Relaxed structures from a DFT study of the N vacancy at the threading mixed (a+c) dislocation in AlN (P63mc)

They can include metastable forms and reference structures, such as a clean host or a free molecule. Learned potentials proposed many of the starting structures, and made any amorphous part.

The defect in the dipole's cell (Al336N335, charge +2, net moment 1 μB), relaxed in r2SCAN:
671
Lattice="18.421 -18.8895 1.8583 18.7425 18.8895 -2.6399 0 0 9.9566" pbc="T T T"
N 22.889 11.656 -1.547
N 16.693 11.761 -1.493
N 19.82 11.707 -1.438
N 15.245 14.549 -1.42
Al 27.508 7.254 -1.344
N 18.435 14.435 -1.275
N 21.537 14.38 -1.296
Al 13.5 9.938 -1.156
Al 25.945 9.858 -1.248
Al 24.45 7.21 -1.051
Al 26.093 4.582 -0.993
Al 15.117 7.203 -1.003
Al 16.652 9.928 -0.955
Al 22.879 9.873 -0.994
Al 24.458 12.521 -1.019
Al 15.123 12.67 -0.972
N 20.366 17.103 -0.998
N 17.277 17.179 -1
Al 18.265 7.218 -0.886
Al 21.377 7.204 -0.902
Al 19.786 9.901 -0.898
Al 27.909 2.028 -0.757
Al 16.843 4.516 -0.796
Al 19.969 4.521 -0.761
Al 23.055 4.521 -0.821
Al 18.289 12.61 -0.815
Al 21.399 12.572 -0.833
Al 34.47 0.996 -0.685
Al 31.383 1.238 -0.702
Al 18.685 1.821 -0.571
Al 21.771 1.821 -0.586
Al 24.849 1.849 -0.644
Al 20.052 15.288 -0.598
Al 16.933 15.355 -0.636
Al 29.556 -0.489 -0.508
Al 23.588 -0.88 -0.364
Al 26.652 -0.804 -0.365
N 31.746 4.585 -0.378
Al 18.893 18.016 -0.297
Al 25.458 -3.57 -0.093
Al 9.432 0.455 -0.08
Al 33.382 3.688 -0.146
N 30.398 -4.275 -0.024
Al 6.538 0.776 0.043
Al 3.478 0.867 0.045
N 7.088 4.414 -0.022
Al 28.65 -3.479 0.135
Al 27.19 -6.255 0.195
Al 13.178 -3.677 0.238
N 8.837 7.099 0.301
Al 5.423 3.536 0.378
Al 30.357 -6.137 0.547
N 10.372 4.269 0.477
N 29.063 4.599 0.52
N 27.483 7.223 0.536
N 10.411 9.917 0.46
N 8.712 -4.663 0.636
Al 8.615 3.432 0.594
N 25.914 9.867 0.637
Al 11.768 -6.36 0.72
Al 7.195 6.205 0.696
N 11.969 7.116 0.652
N 7.174 -7.282 0.802
N 24.44 7.202 0.837
N 13.523 9.947 0.76
Al 30.607 3.67 0.892
N 26.093 4.547 0.889
N 15.133 7.193 0.91
N 22.86 9.884 0.899
N 24.413 12.553 0.869
N 15.15 12.685 0.939
Al 10.264 -9.001 1.007
Al 10.268 -3.865 1.004
N 32.631 -1.549 0.955
N 13.684 4.41 0.964
Al 10.365 6.12 1.04
Al 29.056 6.395 1.013
N 18.278 7.211 1.018
N 21.38 7.2 0.995
N 16.665 9.931 0.953
N 19.783 9.908 1.003
Al 32.185 -3.406 1.098
N 27.929 1.952 1.132
N 16.865 4.495 1.112
N 19.989 4.506 1.14
N 23.067 4.505 1.073
Al 27.486 9.003 1.079
N 18.279 12.629 1.089
N 21.369 12.596 1.064
Al 8.742 -6.407 1.213
N 5.809 -4.578 1.162
N 34.445 1.069 1.228
N 31.327 1.518 1.179
Al 11.941 8.966 1.194
N 12.501 1.607 1.327
N 15.611 1.761 1.316
N 18.71 1.801 1.331
N 21.8 1.803 1.314
N 24.876 1.823 1.253
Al 13.522 11.777 1.347
N 20.002 15.322 1.303
N 16.895 15.375 1.269
N 29.562 -0.552 1.35
Al 13.562 6.255 1.416
Al 26 6.343 1.361
Al 24.416 8.984 1.392
N 7.781 -1.968 1.492
N 20.536 -0.907 1.543
N 23.62 -0.901 1.536
N 26.684 -0.844 1.531
Al 12.167 3.435 1.541
Al 27.639 3.737 1.495
Al 15.081 9.019 1.453
Al 22.908 11.652 1.541
N 4.707 -1.837 1.591
N 11.309 -1.338 1.628
N 14.352 -0.998 1.636
N 17.445 -0.918 1.574
Al 34.276 -0.766 1.608
Al 16.722 6.314 1.597
Al 19.847 6.313 1.641
Al 22.939 6.307 1.565
Al 18.224 9.015 1.577
Al 21.335 8.992 1.558
Al 16.69 11.727 1.575
Al 19.824 11.691 1.64
N 18.84 18.055 1.6
N 22.31 -14.388 1.701
N 19.185 -14.338 1.713
Al 7.373 -3.749 1.725
N 22.357 -3.618 1.745
Al 15.329 3.581 1.719
Al 24.625 3.633 1.676
N 33.346 3.832 1.722
Al 15.269 14.452 1.656
N 19.253 -3.613 1.761
N 25.491 -3.596 1.815
Al 31.318 -0.47 1.753
N 9.407 0.486 1.784
Al 18.459 3.615 1.781
Al 21.558 3.612 1.768
Al 18.431 14.398 1.799
Al 21.53 14.356 1.787
Al 18.818 -17.975 1.921
N 16.119 -14.268 1.872
N 20.928 -11.685 1.867
N 24.078 -11.736 1.927
N 22.553 -9.019 1.936
N 20.946 -6.315 1.881
N 24.073 -6.322 1.923
N 16.178 -3.633 1.869
N 6.546 0.816 1.933
N 3.491 0.896 1.944
Al 26.45 0.983 1.904
Al 29.476 1.285 1.931
N 17.828 -11.642 1.966
N 19.433 -8.988 1.959
N 17.847 -6.306 1.966
Al 4.38 -3.646 1.969
N 28.676 -3.483 2.031
Al 14.129 0.833 2.01
Al 17.201 0.899 1.995
Al 20.285 0.907 1.985
Al 23.368 0.915 1.958
Al 33.019 2.051 2.024
N 16.341 -8.981 2.137
N 25.698 -9.028 2.059
N 27.222 -6.264 2.104
N 13.152 -3.76 2.105
Al 17.278 17.127 2.087
Al 20.351 17.072 2.08
Al 20.72 -15.296 2.199
N 14.781 -6.34 2.192
Al 19.022 -1.801 2.216
Al 22.107 -1.803 2.196
Al 25.196 -1.773 2.215
Al 28.288 -1.653 2.223
Al 11.168 0.522 2.171
Al 17.648 -15.255 2.28
N 14.75 -11.626 2.26
Al 15.949 -1.822 2.286
Al 9.472 -1.473 2.327
Al 6.329 -1.019 2.269
Al 3.229 -0.925 2.318
N 5.442 3.571 2.285
Al 19.372 -12.576 2.442
Al 22.472 -12.617 2.418
Al 20.82 -4.506 2.385
Al 23.939 -4.503 2.411
Al 12.895 -1.968 2.395
Al 20.986 -9.9 2.51
N 13.27 -8.975 2.465
Al 19.41 -7.194 2.528
Al 22.51 -7.212 2.499
N 30.406 -6.131 2.471
Al 17.745 -4.501 2.459
N 8.627 3.435 2.484
Al 16.32 -12.527 2.643
Al 17.905 -9.871 2.62
Al 24.107 -9.933 2.556
Al 25.648 -7.203 2.606
N 11.718 -6.346 2.599
Al 27.113 -4.428 2.561
Al 8.182 1.593 2.641
Al 5.099 1.742 2.644
Al 2.014 1.804 2.643
N 7.223 6.225 2.606
N 11.727 -11.607 2.712
Al 16.348 -7.196 2.699
Al 14.72 -4.546 2.659
N 30.484 3.667 2.691
Al 27.248 -9.952 2.751
N 10.141 -3.668 2.777
Al 14.841 -9.852 2.891
N 10.215 -9.002 2.886
Al 28.798 -7.13 2.863
Al 31.992 4.66 2.863
N 28.992 6.33 2.884
Al 13.278 -12.519 3.048
Al 13.3 -7.202 3.022
N 32.152 -3.413 2.976
Al 7.096 4.373 3.041
N 10.421 6.124 2.963
N 27.439 8.963 2.964
N 8.689 -6.368 3.091
Al 11.702 -4.553 3.109
Al 30.419 -4.312 3.067
N 11.976 8.959 3.111
N 25.954 6.304 3.248
Al 11.799 -9.849 3.298
N 13.59 6.242 3.327
N 24.381 8.962 3.282
N 13.544 11.786 3.266
N 12.146 3.449 3.432
N 27.574 3.678 3.367
Al 8.809 7.083 3.362
N 15.098 9.019 3.365
N 22.89 11.656 3.431
Al 10.265 -7.244 3.466
N 34.229 -0.739 3.481
N 16.719 6.301 3.503
N 19.827 6.296 3.542
N 22.905 6.281 3.461
N 18.224 9.013 3.482
N 21.318 8.984 3.455
Al 10.381 9.9 3.522
N 16.704 11.739 3.487
N 19.823 11.703 3.54
N 7.274 -3.668 3.591
N 31.335 -0.431 3.604
N 15.308 3.562 3.625
N 24.578 3.593 3.571
Al 10.425 4.295 3.564
Al 29.153 4.592 3.586
Al 27.508 7.229 3.634
N 15.303 14.469 3.566
N 18.43 3.59 3.686
N 21.519 3.582 3.668
Al 11.952 7.119 3.712
Al 25.945 9.853 3.731
N 18.444 14.431 3.705
N 21.539 14.38 3.683
N 18.821 -17.939 3.824
Al 8.83 -4.625 3.753
N 26.41 0.941 3.804
N 29.443 1.241 3.79
Al 13.5 9.931 3.821
Al 7.221 -7.261 3.899
N 4.313 -3.603 3.861
Al 32.635 -1.62 3.928
N 14.103 0.8 3.906
N 17.168 0.866 3.895
N 20.246 0.874 3.886
N 23.327 0.877 3.859
N 33.014 2.09 3.895
Al 24.446 7.208 3.928
N 11.149 0.553 4.047
Al 13.661 4.45 4.024
Al 26.082 4.579 3.995
Al 15.117 7.2 3.975
Al 16.657 9.916 4.026
Al 22.878 9.873 3.985
Al 24.458 12.52 3.96
Al 15.139 12.633 4.019
N 20.361 17.103 3.982
N 17.264 17.168 3.988
N 20.733 -15.269 4.101
N 18.985 -1.833 4.115
N 22.076 -1.834 4.098
N 25.178 -1.808 4.116
N 28.281 -1.703 4.121
Al 18.266 7.215 4.093
Al 21.374 7.204 4.077
Al 19.787 9.899 4.081
Al 21.4 12.572 4.146
N 17.647 -15.219 4.172
N 15.909 -1.86 4.182
N 9.417 -1.378 4.229
N 6.27 -0.967 4.171
N 3.17 -0.881 4.218
Al 31.305 1.401 4.232
Al 16.841 4.515 4.182
Al 19.966 4.52 4.218
Al 23.045 4.522 4.159
Al 18.293 12.605 4.162
N 19.37 -12.556 4.338
N 22.483 -12.594 4.32
Al 5.825 -4.599 4.258
N 20.794 -4.527 4.285
N 23.93 -4.521 4.319
N 12.877 -2.022 4.274
Al 34.46 0.996 4.309
Al 24.832 1.846 4.333
Al 27.857 2.003 4.258
Al 16.932 15.337 4.341
N 20.98 -9.892 4.41
N 19.386 -7.202 4.424
N 22.504 -7.217 4.403
N 17.704 -4.529 4.352
Al 29.631 -0.53 4.444
Al 12.501 1.673 4.397
Al 15.592 1.792 4.391
Al 18.683 1.82 4.407
Al 21.766 1.82 4.392
Al 20.053 15.287 4.382
N 16.304 -12.497 4.522
N 17.883 -9.863 4.511
N 24.118 -9.925 4.463
N 25.662 -7.21 4.519
N 14.659 -4.582 4.543
N 27.125 -4.454 4.479
N 8.129 1.655 4.532
N 1.962 1.843 4.543
N 5.053 1.788 4.544
Al 17.353 -17.026 4.556
N 16.306 -7.207 4.586
Al 7.73 -2.043 4.59
Al 20.509 -0.889 4.619
Al 23.591 -0.883 4.612
Al 26.667 -0.813 4.602
N 27.277 -9.957 4.667
Al 4.682 -1.87 4.669
Al 11.283 -1.213 4.723
Al 14.338 -0.953 4.711
Al 17.426 -0.893 4.651
N 31.965 4.755 4.705
Al 18.88 18.012 4.679
Al 19.242 -14.364 4.795
Al 22.34 -14.416 4.775
N 14.806 -9.847 4.772
N 28.834 -7.139 4.783
Al 19.237 -3.593 4.839
Al 22.331 -3.602 4.819
Al 16.207 -14.29 4.949
N 13.255 -12.488 4.919
Al 20.951 -11.695 4.945
N 13.241 -7.231 4.906
Al 25.458 -3.575 4.884
Al 9.433 0.454 4.899
Al 33.468 3.738 4.87
Al 24.077 -11.75 4.996
Al 19.449 -8.981 5.041
Al 22.549 -9.017 5.01
Al 17.855 -6.287 5.049
Al 20.938 -6.302 4.959
Al 24.051 -6.311 4.996
N 11.618 -4.633 4.978
N 30.409 -4.29 4.97
Al 16.176 -3.603 4.953
Al 6.539 0.776 5.022
Al 3.48 0.865 5.024
N 7.09 4.414 4.956
Al 17.88 -11.646 5.055
Al 25.677 -9.033 5.127
Al 28.644 -3.481 5.098
N 11.748 -9.881 5.179
Al 16.38 -8.962 5.223
Al 27.189 -6.26 5.173
Al 13.177 -3.679 5.216
Al 14.835 -11.606 5.336
N 10.206 -7.282 5.346
Al 14.803 -6.311 5.286
N 8.838 7.099 5.28
Al 5.427 3.536 5.357
N 10.409 9.916 5.438
Al 30.354 -6.162 5.525
N 10.373 4.269 5.455
N 29.143 4.551 5.512
N 27.494 7.213 5.515
Al 13.319 -8.971 5.561
N 8.712 -4.668 5.614
Al 8.617 3.432 5.573
N 11.97 7.116 5.63
N 25.917 9.864 5.616
Al 11.767 -6.366 5.699
Al 30.761 3.758 5.705
Al 7.197 6.205 5.675
N 13.521 9.949 5.738
Al 11.81 -11.609 5.823
N 7.173 -7.285 5.781
N 32.613 -1.659 5.804
N 24.446 7.198 5.817
N 24.412 12.552 5.848
Al 32.176 -3.531 5.906
N 13.685 4.41 5.942
N 26.113 4.541 5.879
Al 29.081 6.375 5.931
N 15.133 7.195 5.889
N 16.66 9.939 5.935
N 22.861 9.883 5.878
N 15.127 12.704 5.932
Al 10.262 -9.014 5.983
Al 10.267 -3.871 5.98
Al 10.365 6.12 6.019
N 18.278 7.213 5.998
N 21.382 7.2 5.974
N 19.782 9.909 5.981
N 21.367 12.596 6.043
N 5.81 -4.579 6.14
N 27.935 1.912 6.145
N 31.178 1.958 6.088
N 16.865 4.496 6.091
N 19.99 4.507 6.119
N 23.072 4.505 6.053
Al 27.492 8.997 6.05
N 18.273 12.631 6.065
Al 8.743 -6.412 6.191
N 34.401 1.039 6.214
N 24.875 1.82 6.231
Al 11.94 8.966 6.173
N 16.87 15.374 6.247
N 29.651 -0.624 6.335
N 12.501 1.608 6.305
N 15.611 1.762 6.295
N 18.71 1.802 6.309
N 21.799 1.803 6.292
Al 26.012 6.339 6.337
Al 13.508 11.778 6.331
N 19.993 15.322 6.283
Al 27.678 3.717 6.435
Al 13.562 6.255 6.395
Al 15.079 9.022 6.433
Al 24.418 8.982 6.369
N 17.301 -16.99 6.455
N 7.781 -1.97 6.47
N 20.536 -0.905 6.521
N 23.62 -0.9 6.513
N 26.681 -0.842 6.5
Al 34.205 -0.81 6.543
Al 12.168 3.436 6.519
Al 22.942 6.307 6.543
Al 21.335 8.992 6.537
Al 22.907 11.652 6.519
N 4.706 -1.837 6.57
N 11.311 -1.336 6.607
N 14.352 -0.996 6.614
N 17.446 -0.917 6.552
Al 24.634 3.631 6.648
Al 16.722 6.315 6.576
Al 19.847 6.315 6.62
Al 18.222 9.019 6.557
Al 16.68 11.741 6.557
Al 19.82 11.693 6.618
Al 15.209 14.497 6.612
N 18.837 18.057 6.576
N 22.317 -14.388 6.679
N 19.208 -14.334 6.69
Al 7.374 -3.751 6.703
N 19.255 -3.61 6.739
N 22.358 -3.617 6.723
Al 15.329 3.582 6.697
Al 21.56 3.613 6.746
N 16.175 -14.249 6.834
N 20.935 -11.682 6.845
N 16.18 -3.63 6.847
N 25.491 -3.594 6.794
N 9.406 0.485 6.762
Al 29.561 1.211 6.813
Al 18.46 3.615 6.76
N 33.402 3.804 6.758
Al 18.416 14.398 6.776
Al 21.525 14.357 6.765
Al 18.82 -17.979 6.903
N 24.081 -11.736 6.905
N 17.847 -11.631 6.945
N 19.439 -8.983 6.937
N 22.555 -9.017 6.914
N 17.852 -6.299 6.943
N 20.949 -6.313 6.859
N 24.073 -6.321 6.901
Al 4.38 -3.647 6.948
N 6.545 0.816 6.912
N 3.487 0.896 6.923
Al 23.369 0.916 6.936
Al 26.452 0.981 6.883
N 25.699 -9.028 7.038
N 28.671 -3.479 7
Al 31.227 -1.235 6.95
Al 14.129 0.834 6.988
Al 17.201 0.9 6.973
Al 20.285 0.908 6.963
Al 32.961 2.034 6.952
N 16.356 -8.962 7.112
N 27.22 -6.264 7.082
N 13.152 -3.757 7.083
Al 11.168 0.522 7.15
Al 17.28 17.126 7.051
Al 20.348 17.074 7.056
Al 17.675 -15.251 7.249
Al 20.731 -15.297 7.178
N 14.791 -11.573 7.22
N 14.783 -6.334 7.17
Al 19.023 -1.799 7.193
Al 22.106 -1.801 7.173
Al 25.191 -1.772 7.189
Al 28.252 -1.657 7.188
Al 6.329 -1.02 7.247
Al 15.949 -1.82 7.264
Al 9.474 -1.478 7.305
Al 3.226 -0.926 7.296
N 5.443 3.571 7.264
Al 19.383 -12.574 7.42
Al 22.477 -12.617 7.396
N 13.275 -8.963 7.444
N 30.395 -6.137 7.444
Al 17.747 -4.497 7.436
Al 20.821 -4.504 7.362
Al 23.939 -4.502 7.39
Al 12.896 -1.966 7.373
Al 20.99 -9.898 7.488
Al 24.108 -9.932 7.534
Al 19.412 -7.191 7.506
Al 22.511 -7.211 7.477
Al 27.108 -4.429 7.54
N 8.628 3.435 7.462
Al 16.336 -12.511 7.606
Al 17.912 -9.863 7.596
Al 25.647 -7.203 7.585
N 11.716 -6.341 7.577
Al 14.721 -4.541 7.636
Al 8.181 1.593 7.619
Al 5.097 1.741 7.622
Al 2.007 1.802 7.62
N 7.224 6.225 7.585
N 11.75 -11.588 7.697
Al 27.247 -9.953 7.73
Al 16.354 -7.185 7.675
Al 28.793 -7.134 7.845
N 10.139 -3.664 7.752
N 32.042 -3.337 7.822
Al 32.053 4.72 7.751
N 29.015 6.354 7.818
Al 14.859 -9.823 7.864
N 10.214 -8.997 7.862
N 10.422 6.125 7.941
N 27.444 8.973 7.937
Al 13.34 -12.428 8.032
Al 13.302 -7.192 8
Al 30.378 -4.313 8.027
Al 7.096 4.373 8.019
N 8.688 -6.366 8.069
Al 11.701 -4.548 8.087
N 11.976 8.962 8.09
N 25.97 6.308 8.226
N 13.538 11.795 8.246
Al 11.801 -9.833 8.272
N 27.633 3.696 8.303
N 13.59 6.244 8.306
Al 8.81 7.084 8.34
N 15.096 9.024 8.343
N 24.384 8.962 8.259
Al 10.264 -7.24 8.444
N 34.214 -0.752 8.448
N 12.147 3.45 8.411
N 22.911 6.28 8.439
N 21.318 8.985 8.434
N 24.597 3.593 8.542
Al 10.425 4.295 8.542
N 16.719 6.303 8.481
N 19.828 6.298 8.52
N 18.22 9.02 8.46
Al 10.383 9.904 8.501
N 7.273 -3.668 8.57
N 31.293 -0.56 8.647
N 15.309 3.563 8.604
N 21.527 3.583 8.646
Al 8.829 -4.623 8.732
N 29.561 1.351 8.711
N 18.432 3.591 8.664
Al 29.052 4.746 8.671
Al 11.952 7.121 8.69
N 18.809 -17.943 8.804
N 4.31 -3.603 8.84
N 23.339 0.881 8.837
N 26.446 0.959 8.784
N 32.977 2.032 8.831
Al 7.222 -7.263 8.876
N 14.103 0.8 8.884
N 17.169 0.867 8.873
N 20.25 0.875 8.864
N 11.149 0.554 9.026
Al 13.662 4.451 9.003
N 20.735 -15.271 9.081
N 17.652 -15.224 9.146
N 18.985 -1.832 9.093
N 22.075 -1.832 9.075
N 25.173 -1.8 9.092
N 28.253 -1.677 9.075
Al 32.699 -1.592 9.063
N 6.269 -0.966 9.15
Al 5.823 -4.6 9.237
N 15.91 -1.859 9.16
N 9.417 -1.378 9.207
N 3.168 -0.88 9.196
N 19.372 -12.559 9.318
N 22.485 -12.594 9.299
N 17.705 -4.527 9.33
N 20.795 -4.525 9.263
N 23.931 -4.518 9.297
N 12.877 -2.02 9.252
N 20.981 -9.892 9.388
N 24.119 -9.924 9.442
N 19.386 -7.202 9.402
N 22.505 -7.216 9.381
Al 12.502 1.673 9.375
Al 15.593 1.793 9.369
Al 17.33 -17.033 9.524
N 16.306 -12.497 9.498
N 17.885 -9.862 9.489
N 25.663 -7.207 9.498
N 14.659 -4.58 9.52
N 27.127 -4.444 9.456
N 8.128 1.655 9.51
N 1.96 1.844 9.519
N 5.052 1.788 9.521
N 27.278 -9.955 9.646
N 16.308 -7.203 9.565
Al 7.73 -2.042 9.568
Al 4.681 -1.87 9.647
Al 17.426 -0.892 9.629
Al 20.508 -0.888 9.598
Al 11.283 -1.213 9.701
Al 14.338 -0.952 9.69
Al 19.244 -14.369 9.773
Al 22.34 -14.417 9.754
N 14.812 -9.838 9.753
N 28.835 -7.134 9.763
Al 19.237 -3.592 9.818
Al 22.331 -3.601 9.797
Al 16.238 -14.285 9.949
N 13.272 -12.433 9.914
Al 20.952 -11.696 9.924
N 13.242 -7.223 9.884
Al 20.938 -6.301 9.937
Al 16.177 -3.602 9.932
Al 24.077 -11.749 9.975
Al 17.884 -11.644 10.031
Al 19.45 -8.981 10.019
Al 22.549 -9.016 9.989
Al 17.857 -6.285 10.028
Al 24.052 -6.309 9.975
N 11.616 -4.627 9.956
Al 25.678 -9.031 10.105
N 11.749 -9.858 10.154
Al 16.385 -8.957 10.205
Al 14.863 -11.586 10.334
N 10.206 -7.273 10.324
Al 14.805 -6.307 10.265
Al 13.323 -8.96 10.539
Al 11.816 -11.574 10.798
N 17.295 -16.99 11.422
